Relaxed structures from a DFT study of an O vacancy near the interface of amorphous HfO2 on amorphous InGa3Zn2O8

They can include metastable forms and reference structures, such as a clean host or a free molecule. Learned potentials proposed many of the starting structures, and made any amorphous part.

A periodic cell (Ga30Hf40In10O159Zn20), relaxed in HSE06:
259
Lattice="11 0 0 0 11 0 0 0 25.96" pbc="T T T"
Ga 0.858 4.876 0.168
O 0.604 1.332 0.368
Ga 1.809 9.354 0.571
O 4.499 5.769 0.72
O 4.316 10.995 0.664
O 0.581 8.012 0.778
O 10.249 5.859 0.932
O 3.461 8.48 0.92
Zn 4.742 1.907 0.991
In 9.709 2.46 1.089
O 7.68 9.988 1.313
Zn 7.255 0.868 1.718
O 1.807 5.523 1.66
O 7.168 5.88 1.696
Zn 7.071 7.989 1.789
In 9.748 9.854 1.848
O 0.986 10.362 1.933
Ga 1.358 1.293 2.128
O 6.205 2.634 2.126
Zn 5.695 4.596 2.085
Ga 4.508 9.799 2.115
O 3.111 2.028 2.162
Ga 0.48 6.778 2.258
O 9.031 7.829 2.345
O 0.539 3.02 2.374
In 3.443 6.807 2.44
O 9.307 0.892 2.483
Ga 8.864 5.632 2.536
O 8.88 3.745 2.56
Zn 2.572 3.853 2.645
O 5.229 8.105 2.873
O 5.752 0.079 3.034
O 1.669 7.874 3.142
O 4.183 4.931 3.321
O 3.298 10.185 3.45
O 10.549 5.802 3.537
Zn 7.535 2.867 3.627
Zn 3.993 1.024 3.706
Ga 1.464 9.68 3.731
Ga 0.097 4.067 3.861
O 10.262 9.687 3.996
O 1.135 0.767 4.075
O 8.12 6.109 4.27
In 10.053 0.821 4.521
O 1.835 4.296 4.493
In 9.03 7.992 4.497
Ga 6.724 10.716 4.537
Ga 5.465 7.899 4.727
O 7.086 8.944 4.715
O 3.456 6.946 4.822
O 7.997 1.052 4.963
O 10.208 2.973 5.039
O 6.522 3.611 5.034
Ga 3.378 5.101 5.06
O 3.623 1.98 5.269
Ga 7.186 5.207 5.536
O 1.594 9.344 5.586
O 5.854 6.444 5.735
O 5.855 0.338 6.027
In 1.858 1.274 6.036
Zn 5.019 2.92 6.144
Ga 2.768 8.075 6.077
O 4.576 8.707 6.336
O 9.761 7.921 6.428
O 10.784 0.377 6.601
O 3.917 4.543 6.722
Zn 10.992 9.375 6.701
Ga 7.455 1.285 6.81
Ga 10.364 3.448 6.806
Ga 4.743 10.392 7.105
O 7.941 5.176 7.22
O 10.508 5.207 7.187
O 0.996 2.696 7.321
O 3.033 0.035 7.385
Zn 5.669 7.184 7.472
O 9.023 2.413 7.62
O 6.259 2.474 7.592
Ga 9.077 6.632 7.565
O 2.124 7.398 7.655
O 8.273 10.852 7.781
O 7.449 7.689 8.114
Ga 9.847 0.76 8.22
Zn 0.837 6.025 8.168
Ga 3.77 4.724 8.557
O 5.791 10.351 8.6
O 0.47 9.751 8.652
Ga 7.479 9.418 8.808
In 7.522 3.833 8.943
O 4.553 6.449 8.912
Ga 2.229 10.333 8.891
Zn 1.687 2.597 9.03
Zn 5.572 1.454 9.128
O 3.731 2.979 9.108
O 10.203 6.89 9.181
Ga 2.867 7.393 9.409
O 2.246 5.485 9.51
O 3.506 9.142 9.5
O 1.954 0.776 9.96
O 7.194 2.057 9.989
Ga 10.728 8.681 9.99
O 9.938 1.04 10.066
O 8.963 9.342 10.07
In 6.542 6.376 10.178
O 6.452 8.716 10.419
O 4.775 0.664 10.643
O 1.381 7.84 10.583
Ga 4.93 9.837 10.596
O 8.997 4.12 10.707
Ga 9.657 5.861 10.693
O 1.242 3.165 10.803
Ga 8.275 1.063 11.001
Zn 0.504 0.398 11.138
In 3.376 2.064 11.118
O 8.315 6.898 11.264
Ga 1.914 4.89 11.371
Ga 7.952 8.839 11.621
O 3.581 4.088 11.675
O 0.103 5.385 11.689
O 0.073 9.572 11.819
O 5.326 6.545 11.866
In 10.482 3.05 12.055
O 7.622 10.743 12.123
O 4.509 9.332 12.309
Zn 7.865 3.949 12.426
Ga 1.172 8.054 12.474
O 8.489 2.054 12.571
Ga 4.852 4.986 12.579
O 2.145 6.349 12.8
O 3.033 1.095 12.893
O 0.199 1.221 12.896
Zn 5.716 8.04 13.113
O 6.165 3.879 13.19
O 7.607 8.344 13.342
O 1.154 3.691 13.443
O 10.651 7.449 13.445
Zn 10.371 10.414 13.437
Zn 3.476 10.271 13.528
O 9.475 4.344 13.639
Hf 0.202 5.527 13.837
Hf 7.422 0.819 14.036
O 2.164 8.655 14.015
Hf 1.833 1.979 14.176
O 4.245 5.24 14.339
Zn 8.984 7.629 14.467
Hf 3.164 6.916 14.66
O 8.867 10.702 14.69
O 5.746 1.85 14.924
O 4.946 7.869 14.902
O 0.293 10.482 15.131
Hf 5.332 3.792 15.226
O 6.159 10.45 15.206
O 8.58 2.149 15.297
O 1.613 5.723 15.302
O 3.041 10.88 15.351
O 3.185 2.865 15.482
O 10.03 5.881 15.579
O 7.067 4.896 15.675
Hf 8.925 4.132 15.76
O 0.709 1.867 15.854
Hf 9.972 0.804 16.086
O 8.05 7.871 16.13
Hf 1.574 9.409 16.138
Hf 4.751 0.546 16.267
Hf 6.2 8.701 16.335
O 2.713 7.658 16.567
O 10.982 8.053 16.781
O 10.958 3.998 16.954
Hf 0.607 6.119 17.016
Hf 1.9 2.958 17.183
O 5.295 3.964 17.222
O 4.746 9.732 17.41
O 9.952 10.366 17.536
O 5.498 7.164 17.583
O 6.045 1.139 17.714
O 8.448 4.265 17.704
Hf 9.09 8.464 17.797
O 3.525 1.758 17.857
O 9.59 1.819 17.869
Hf 6.787 5.524 17.858
O 2.139 10.091 17.872
O 2.136 4.831 17.975
O 7.344 9.559 18.007
Hf 3.676 8.059 18.395
O 1.084 1.765 18.646
O 8.204 6.785 18.696
Hf 5.28 2.75 18.877
Hf 10.102 3.616 18.858
O 10.757 5.732 18.874
O 1.703 7.546 19.048
Hf 10.188 0.442 19.238
Hf 2.711 0.457 19.329
Hf 6.578 10.988 19.346
O 6.155 4.65 19.535
O 3.853 6.37 19.612
O 10.108 8.37 19.582
O 6.981 2.057 19.861
Hf 1.797 5.634 19.893
O 4.681 0.919 20.008
O 3.525 9.414 19.99
O 8.483 10.793 20.144
O 8.891 4.468 20.235
O 0.849 10.703 20.16
O 0.76 3.911 20.305
Hf 9.445 6.445 20.43
O 9.933 2.064 20.459
O 4.168 3.418 20.453
Hf 0.888 8.72 20.548
O 6.238 9.798 21.01
O 2.381 1.569 21.141
Hf 4.724 5.312 21.19
Hf 7.594 3.32 21.301
O 0.394 6.745 21.283
O 8.096 7.68 21.34
Hf 0.6 2.329 21.528
O 2.668 5.606 21.728
Hf 4.425 9.059 21.847
Hf 8.186 9.617 21.849
Hf 4.202 2.007 22.038
O 6.604 4.919 22.037
O 5.311 7.193 21.98
O 10.325 9.472 21.966
O 2.322 8.432 22.07
O 9.1 5.663 22.434
O 6.21 2.167 22.517
O 4.23 10.963 22.533
O 8.67 2.838 22.948
O 4.212 3.978 22.912
Hf 7.245 6.683 22.943
O 0.462 3.486 23.139
Hf 1.656 6.777 23.065
O 0.457 0.948 23.235
O 7.248 8.71 23.506
O 8.728 10.752 23.521
Hf 10.72 10.169 23.783
Hf 9.641 4.393 23.884
O 3.164 1.708 24.038
O 0.364 8.214 23.962
O 4.284 8.924 24.009
Hf 7.088 2.221 24.412
O 3.117 6.377 24.394
O 0.319 5.801 24.49
O 5.798 5.985 24.469
Hf 3.932 10.855 24.564
O 6.083 0.315 24.673
Hf 1.262 2.201 24.675
O 8.515 6.539 24.695
Hf 4.137 4.507 24.793
O 1.926 10.29 24.971
O 8.033 3.925 25.088
Hf 7.516 9.979 25.154
O 5.407 3.022 25.402
Hf 10.208 7.369 25.384
Hf 4.648 7.473 25.365
O 10.672 3.512 25.537
O 2.327 3.84 25.474
O 9.63 9.414 25.536
Zn 7.218 5.503 25.799
O 8.198 1.294 25.887
O 6.307 8.395 25.957

A periodic cell (Ga30Hf40In10O159Zn20), relaxed in HSE06:
259
Lattice="11 0 0 0 11 0 0 0 25.96" pbc="T T T"
O 6.248 8.405 0.003
Ga 0.833 4.869 0.152
O 0.604 1.346 0.395
Ga 1.78 9.372 0.572
O 4.475 5.764 0.726
O 4.3 10.996 0.676
O 0.486 8.083 0.82
O 10.225 5.86 0.926
O 3.421 8.475 0.922
Zn 4.736 1.906 0.993
In 9.723 2.454 1.104
O 7.671 9.992 1.284
O 1.782 5.531 1.64
Zn 7.253 0.865 1.696
O 7.151 5.867 1.679
Zn 7.046 7.986 1.776
In 9.743 9.836 1.827
O 0.995 10.378 1.954
Ga 1.365 1.294 2.148
O 6.191 2.635 2.131
Zn 5.669 4.596 2.057
Ga 4.49 9.792 2.116
O 3.112 2.037 2.181
Ga 0.464 6.784 2.25
O 8.989 7.827 2.34
O 0.539 3.023 2.393
In 3.428 6.802 2.441
O 9.304 0.875 2.484
Ga 8.85 5.631 2.515
O 8.878 3.742 2.566
Zn 2.555 3.863 2.65
O 5.21 8.098 2.876
O 5.747 0.072 3.031
O 1.665 7.861 3.144
O 4.172 4.934 3.329
O 10.533 5.81 3.532
O 3.297 10.178 3.466
Zn 7.517 2.868 3.614
Zn 3.996 1.02 3.71
Ga 1.463 9.664 3.738
Ga 0.083 4.075 3.872
O 10.268 9.666 3.986
O 1.133 0.761 4.096
O 8.102 6.102 4.248
In 10.049 0.805 4.513
O 1.824 4.313 4.503
In 9.021 7.98 4.488
Ga 6.712 10.688 4.529
Ga 5.441 7.882 4.736
O 7.069 8.919 4.722
O 3.453 6.949 4.845
O 7.994 1.01 4.972
O 10.208 2.965 5.047
O 6.537 3.575 5.065
Ga 3.374 5.101 5.074
O 3.631 1.952 5.291
Ga 7.176 5.199 5.507
O 1.604 9.334 5.602
O 5.837 6.418 5.734
O 5.85 0.298 6.039
In 1.87 1.224 6.048
Ga 2.772 8.065 6.118
Zn 5.019 2.907 6.159
O 9.771 7.898 6.414
O 4.585 8.686 6.377
O 10.77 0.346 6.598
O 3.912 4.516 6.734
Zn 10.997 9.346 6.707
Ga 7.425 1.218 6.801
Ga 10.395 3.427 6.811
O 7.955 5.188 7.182
O 10.518 5.179 7.226
Ga 4.755 10.369 7.155
O 1.004 2.644 7.336
O 3.038 0.002 7.413
Zn 5.682 7.153 7.481
O 6.281 2.435 7.62
O 9.021 2.407 7.62
Ga 9.094 6.634 7.572
O 2.132 7.375 7.693
O 8.257 10.833 7.803
O 7.462 7.679 8.101
Ga 9.841 0.735 8.195
Zn 0.85 5.991 8.217
Ga 3.768 4.684 8.578
O 0.474 9.716 8.661
O 5.797 10.371 8.654
In 7.598 3.806 8.793
Ga 7.476 9.388 8.835
O 4.562 6.408 8.916
Ga 2.235 10.28 8.912
Zn 1.714 2.554 9.042
O 3.758 2.929 9.121
Zn 5.489 1.573 9.199
O 10.213 6.878 9.195
O 2.256 5.434 9.545
Ga 2.888 7.348 9.45
O 3.524 9.107 9.529
O 1.95 0.725 9.974
O 9.885 1 10.032
Ga 10.742 8.651 10.009
O 8.975 9.317 10.088
O 7.14 2.176 10.162
In 6.512 6.335 10.218
O 6.467 8.69 10.422
O 9.039 4.09 10.568
O 1.392 7.8 10.605
Ga 4.953 9.837 10.607
O 4.782 0.675 10.704
Ga 9.659 5.838 10.705
O 1.217 3.09 10.807
Ga 8.272 0.974 11.001
Zn 0.454 0.382 11.104
In 3.303 1.977 11.216
O 8.304 6.864 11.251
Ga 1.896 4.775 11.433
Ga 7.968 8.784 11.633
Zn 7.429 3.536 11.713
O 3.599 4.019 11.656
O 0.089 5.331 11.72
O 5.21 6.601 11.84
O 0.099 9.546 11.838
In 10.374 3.098 12.071
O 7.634 10.686 12.141
O 4.574 9.343 12.328
O 8.422 2.047 12.544
Ga 1.186 7.998 12.492
Ga 4.764 5.035 12.562
O 0.063 1.237 12.81
O 2.189 6.296 12.838
O 2.903 0.936 12.952
O 6.257 4.086 13.031
Zn 5.741 8.028 13.14
O 1.323 3.67 13.368
O 10.665 7.385 13.447
O 7.635 8.292 13.356
Zn 10.429 10.373 13.463
Zn 3.528 10.182 13.599
O 9.746 4.178 13.814
Hf 0.299 5.492 13.891
O 2.159 8.6 14.04
Hf 7.438 0.763 14.078
Hf 1.62 1.877 14.13
O 4.318 5.21 14.392
Zn 8.956 7.479 14.494
O 5.763 1.99 14.737
Hf 3.22 6.911 14.717
O 8.961 10.665 14.702
O 4.969 7.909 14.934
Hf 5.741 3.975 15.085
O 0.564 10.771 15.052
O 8.502 2.108 15.338
O 6.149 10.582 15.271
O 1.696 5.666 15.383
O 3.079 2.422 15.512
O 3.324 10.555 15.5
O 7.334 5.019 15.619
O 10.101 5.92 15.619
O 0.451 2.153 15.779
Hf 9.147 4.069 15.813
Hf 9.967 0.829 16.101
Hf 4.628 0.941 16.121
O 7.996 7.881 16.134
Hf 1.609 9.437 16.148
Hf 6.194 8.82 16.415
O 2.755 7.679 16.599
O 0.028 8.089 16.712
O 5.421 3.937 17.071
O 10.972 4.089 17.058
Hf 0.685 6.174 17.081
Hf 1.854 2.971 17.159
O 5.512 7.151 17.549
O 10.108 10.362 17.491
O 5.964 1.183 17.62
O 8.466 4.248 17.731
Hf 9.152 8.469 17.735
Hf 6.862 5.575 17.83
O 3.513 1.849 17.891
O 9.551 1.812 17.878
O 4.956 9.681 17.9
O 7.497 9.652 17.901
O 2.167 10.098 17.879
O 2.183 4.812 18.015
Hf 3.711 8.052 18.438
O 1.072 1.777 18.572
O 8.254 6.821 18.681
Hf 5.282 2.802 18.822
Hf 10.081 3.623 18.909
O 10.768 5.744 18.916
O 1.681 7.499 18.989
Hf 10.078 0.395 19.247
Hf 6.412 10.904 19.205
Hf 2.681 0.486 19.316
O 6.127 4.705 19.464
O 10.146 8.415 19.542
O 3.852 6.408 19.657
O 6.919 2.065 19.81
Hf 1.787 5.609 19.921
O 4.631 0.916 19.987
O 3.278 9.397 20.083
O 8.362 10.784 20.098
O 0.787 10.762 20.16
O 0.744 3.887 20.334
O 8.887 4.504 20.289
O 9.898 2.051 20.445
O 4.19 3.43 20.442
Hf 9.462 6.493 20.447
Hf 0.973 8.755 20.502
O 6.135 9.741 20.919
O 2.369 1.578 21.136
Hf 4.726 5.316 21.197
Hf 7.564 3.286 21.267
O 0.408 6.786 21.269
O 8.059 7.688 21.321
Hf 0.571 2.27 21.528
O 2.656 5.606 21.748
Hf 8.094 9.631 21.796
Hf 4.371 9.055 21.87
O 10.257 9.482 21.923
Hf 4.203 2.004 22.01
O 6.617 4.923 22.003
O 5.273 7.186 22.002
O 2.276 8.446 22.14
O 6.208 2.163 22.51
O 9.118 5.734 22.498
O 4.237 10.968 22.539
O 8.679 2.809 22.898
O 4.214 3.969 22.904
Hf 7.214 6.701 22.947
O 0.476 3.454 23.127
Hf 1.617 6.781 23.071
O 0.424 0.931 23.239
O 7.122 8.744 23.448
O 8.655 10.748 23.485
Hf 10.641 10.156 23.731
Hf 9.664 4.343 23.82
O 3.157 1.711 24.031
O 0.323 8.221 23.965
O 4.242 8.93 24.019
Hf 7.082 2.238 24.407
O 3.074 6.366 24.409
O 0.278 5.8 24.49
O 5.756 5.983 24.461
Hf 3.921 10.865 24.573
O 6.075 0.334 24.7
Hf 1.259 2.171 24.681
O 8.406 6.727 24.74
Hf 4.115 4.498 24.781
O 8.009 3.994 24.982
O 1.927 10.321 24.988
Hf 7.473 9.945 25.123
O 5.401 3.031 25.408
Hf 10.166 7.374 25.381
Hf 4.601 7.467 25.361
O 10.648 3.504 25.521
O 2.304 3.829 25.468
O 9.585 9.437 25.5
Zn 7.206 5.534 25.775
O 8.199 1.372 25.897

A periodic cell (Ga30Hf40In10O159Zn20, charge +2), relaxed in HSE06:
259
Lattice="11 0 0 0 11 0 0 0 25.96" pbc="T T T"
O 6.289 8.41 0.01
Ga 0.874 4.854 0.155
O 0.627 1.304 0.356
Ga 1.812 9.352 0.556
O 4.525 5.746 0.722
O 4.305 10.968 0.668
O 10.294 5.856 0.925
O 0.459 8.123 0.881
O 3.445 8.451 0.901
Zn 4.787 1.87 0.983
In 9.754 2.412 1.07
O 7.745 9.94 1.316
O 1.833 5.518 1.638
Zn 7.316 0.82 1.716
O 7.188 5.825 1.724
Zn 7.072 7.958 1.772
In 9.808 9.766 1.831
O 1.077 10.366 1.96
Ga 1.414 1.267 2.104
O 6.25 2.603 2.137
Zn 5.704 4.551 2.051
Ga 4.512 9.759 2.097
O 3.163 2.001 2.171
O 0.608 2.995 2.344
Ga 0.525 6.769 2.261
In 3.481 6.758 2.403
O 8.985 7.743 2.383
O 9.379 0.836 2.459
Ga 8.901 5.633 2.539
O 8.986 3.732 2.572
Zn 2.585 3.824 2.628
O 5.235 8.057 2.855
O 5.787 0.035 2.984
O 1.746 7.837 3.141
O 4.205 4.876 3.32
O 10.599 5.797 3.533
O 3.379 10.138 3.511
Zn 7.585 2.887 3.581
Zn 4.054 1.004 3.69
Ga 1.546 9.644 3.723
Ga 0.092 4.036 3.8
O 10.286 9.605 3.997
O 1.189 0.722 4.089
O 8.232 5.995 4.375
In 10.099 0.753 4.481
O 1.832 4.253 4.505
In 9.016 7.939 4.507
Ga 6.734 10.619 4.475
Ga 5.441 7.825 4.706
O 7.067 8.855 4.723
O 3.518 6.888 4.84
O 8.037 0.904 4.929
O 10.26 2.908 4.993
Ga 3.388 5.032 5.042
O 6.638 3.531 5.085
O 3.704 1.959 5.273
Ga 7.217 5.146 5.59
O 1.596 9.25 5.582
O 5.921 6.409 5.743
O 5.87 0.224 5.996
In 1.923 1.255 6.001
Zn 5.096 2.896 6.137
Ga 2.784 8.01 6.067
O 4.579 8.634 6.382
O 9.638 7.91 6.502
O 10.854 0.303 6.577
Zn 10.979 9.302 6.631
Ga 7.463 1.107 6.725
Ga 10.484 3.367 6.736
O 3.982 4.538 6.725
Ga 4.738 10.346 7.108
O 10.428 5.144 7.17
O 1.11 2.708 7.291
O 7.795 5.168 7.418
Zn 5.604 7.136 7.442
O 3.024 10.983 7.373
O 9.136 2.22 7.457
O 6.389 2.375 7.55
Ga 9.037 6.583 7.612
O 2.135 7.324 7.655
O 8.287 10.725 7.769
Zn 0.818 5.96 8.093
Ga 9.911 0.561 8.188
O 7.329 7.585 8.345
Ga 3.747 4.704 8.546
O 5.761 10.29 8.617
In 8.011 3.516 8.696
O 0.376 9.737 8.656
Ga 7.437 9.407 8.815
Ga 2.168 10.316 8.861
O 4.659 6.36 8.996
Zn 5.468 1.716 9.123
Zn 1.623 2.586 9.055
O 3.766 2.973 9.1
O 10.13 6.856 9.203
Ga 2.806 7.37 9.43
O 2.236 5.482 9.495
O 3.447 9.116 9.515
O 1.882 0.758 9.926
O 9.709 3.775 9.903
O 9.791 0.906 10.026
Ga 10.696 8.645 10.03
O 7.045 2.405 10.102
O 8.901 9.179 10.133
In 6.426 6.778 10.262
Ga 9.705 5.514 10.435
O 6.451 8.877 10.528
O 4.732 0.751 10.56
O 1.328 7.811 10.583
Ga 4.851 9.942 10.562
O 1.352 3.144 10.856
O 7.917 5.534 10.925
Ga 8.215 1.349 10.973
Zn 0.426 0.41 11.105
In 3.33 2.108 11.153
Ga 1.91 4.912 11.415
O 3.613 4.153 11.638
O 0.015 5.314 11.69
Ga 7.903 9.298 11.696
O 0.034 9.584 11.805
O 5.255 6.606 11.918
O 7.517 0.041 12.123
In 10.525 3.082 12.068
O 4.544 9.439 12.302
O 8.55 2.338 12.475
Zn 7.816 4.245 12.51
Ga 1.144 8.077 12.477
Ga 4.841 5.011 12.62
O 2.085 6.352 12.778
O 3.064 1.143 12.923
O 0.219 1.231 12.869
O 7.696 8.146 13.033
Zn 5.721 8.126 13.126
O 6.126 3.894 13.259
O 10.62 7.468 13.412
Zn 10.405 10.469 13.444
O 1.122 3.714 13.475
Zn 3.47 10.306 13.552
O 9.419 4.466 13.671
Hf 0.17 5.565 13.864
O 2.16 8.691 13.969
Hf 7.361 0.981 14.11
Hf 1.84 1.996 14.213
O 4.211 5.302 14.357
Zn 9 7.71 14.445
O 8.832 10.792 14.597
Hf 3.151 6.981 14.667
O 4.956 7.943 14.881
O 5.697 1.924 14.998
O 0.25 10.483 15.147
O 6.177 10.531 15.196
O 8.551 2.215 15.297
Hf 5.282 3.863 15.284
O 1.595 5.799 15.304
O 2.997 10.939 15.353
O 3.148 2.923 15.499
O 10.02 5.934 15.618
O 7.035 4.962 15.717
Hf 8.905 4.204 15.799
O 0.685 1.876 15.862
O 8.058 8.019 16.045
Hf 9.944 0.83 16.083
Hf 1.55 9.443 16.178
Hf 4.709 0.591 16.313
Hf 6.185 8.766 16.364
O 2.733 7.723 16.554
O 10.986 8.085 16.794
O 10.943 4.027 16.957
Hf 0.606 6.148 17.048
Hf 1.87 2.98 17.21
O 5.257 4.011 17.267
O 4.71 9.778 17.399
O 9.922 10.395 17.523
O 5.497 7.206 17.575
O 6.038 1.161 17.726
O 8.417 4.281 17.73
Hf 9.085 8.488 17.792
O 3.512 1.766 17.856
O 9.583 1.845 17.856
Hf 6.762 5.55 17.896
O 2.086 10.135 17.894
O 2.13 4.853 17.977
O 7.324 9.574 18.015
Hf 3.67 8.059 18.418
O 1.07 1.784 18.666
O 8.202 6.814 18.662
Hf 5.276 2.768 18.903
Hf 10.085 3.637 18.876
O 10.745 5.743 18.885
O 1.697 7.542 19.026
Hf 10.184 0.463 19.232
Hf 6.58 0.012 19.366
Hf 2.706 0.475 19.356
O 6.152 4.663 19.57
O 3.859 6.386 19.62
O 10.108 8.39 19.57
O 6.981 2.073 19.868
Hf 1.796 5.637 19.911
O 4.68 0.934 20.015
O 3.513 9.429 19.982
O 8.489 10.804 20.147
O 0.831 10.728 20.188
O 0.755 3.918 20.306
O 8.884 4.498 20.252
O 9.915 2.085 20.448
Hf 9.45 6.466 20.444
O 4.157 3.426 20.463
Hf 0.888 8.734 20.546
O 6.237 9.802 21.003
O 2.387 1.576 21.15
Hf 4.734 5.316 21.212
Hf 7.599 3.324 21.314
O 0.401 6.756 21.278
O 8.083 7.679 21.333
Hf 0.595 2.318 21.521
O 2.675 5.607 21.734
Hf 4.428 9.058 21.848
Hf 8.185 9.618 21.848
O 5.312 7.193 21.991
O 10.327 9.431 21.976
Hf 4.211 2.011 22.051
O 6.615 4.92 22.059
O 2.328 8.433 22.056
O 6.22 2.169 22.527
O 9.118 5.686 22.462
O 4.243 10.962 22.531
O 8.693 2.825 22.941
O 4.226 3.98 22.919
Hf 7.253 6.686 22.957
O 0.483 3.475 23.13
Hf 1.671 6.781 23.069
O 0.46 0.94 23.224
O 7.236 8.717 23.5
O 8.73 10.755 23.508
Hf 10.728 10.16 23.778
Hf 9.668 4.37 23.869
O 3.187 1.705 24.037
O 0.418 8.216 24.001
O 4.284 8.917 24
Hf 7.107 2.215 24.416
O 3.121 6.361 24.404
O 0.331 5.792 24.483
O 5.811 5.982 24.479
Hf 3.947 10.849 24.561
O 6.094 0.315 24.695
Hf 1.281 2.181 24.662
O 8.503 6.591 24.728
Hf 4.15 4.492 24.802
O 1.936 10.291 24.963
O 8.053 3.93 25.071
Hf 7.532 9.964 25.149
Hf 4.654 7.468 25.345
O 5.431 3.016 25.42
Hf 10.221 7.352 25.379
O 10.69 3.493 25.526
O 2.342 3.819 25.477
O 9.63 9.404 25.497
Zn 7.238 5.495 25.808
O 8.219 1.287 25.894
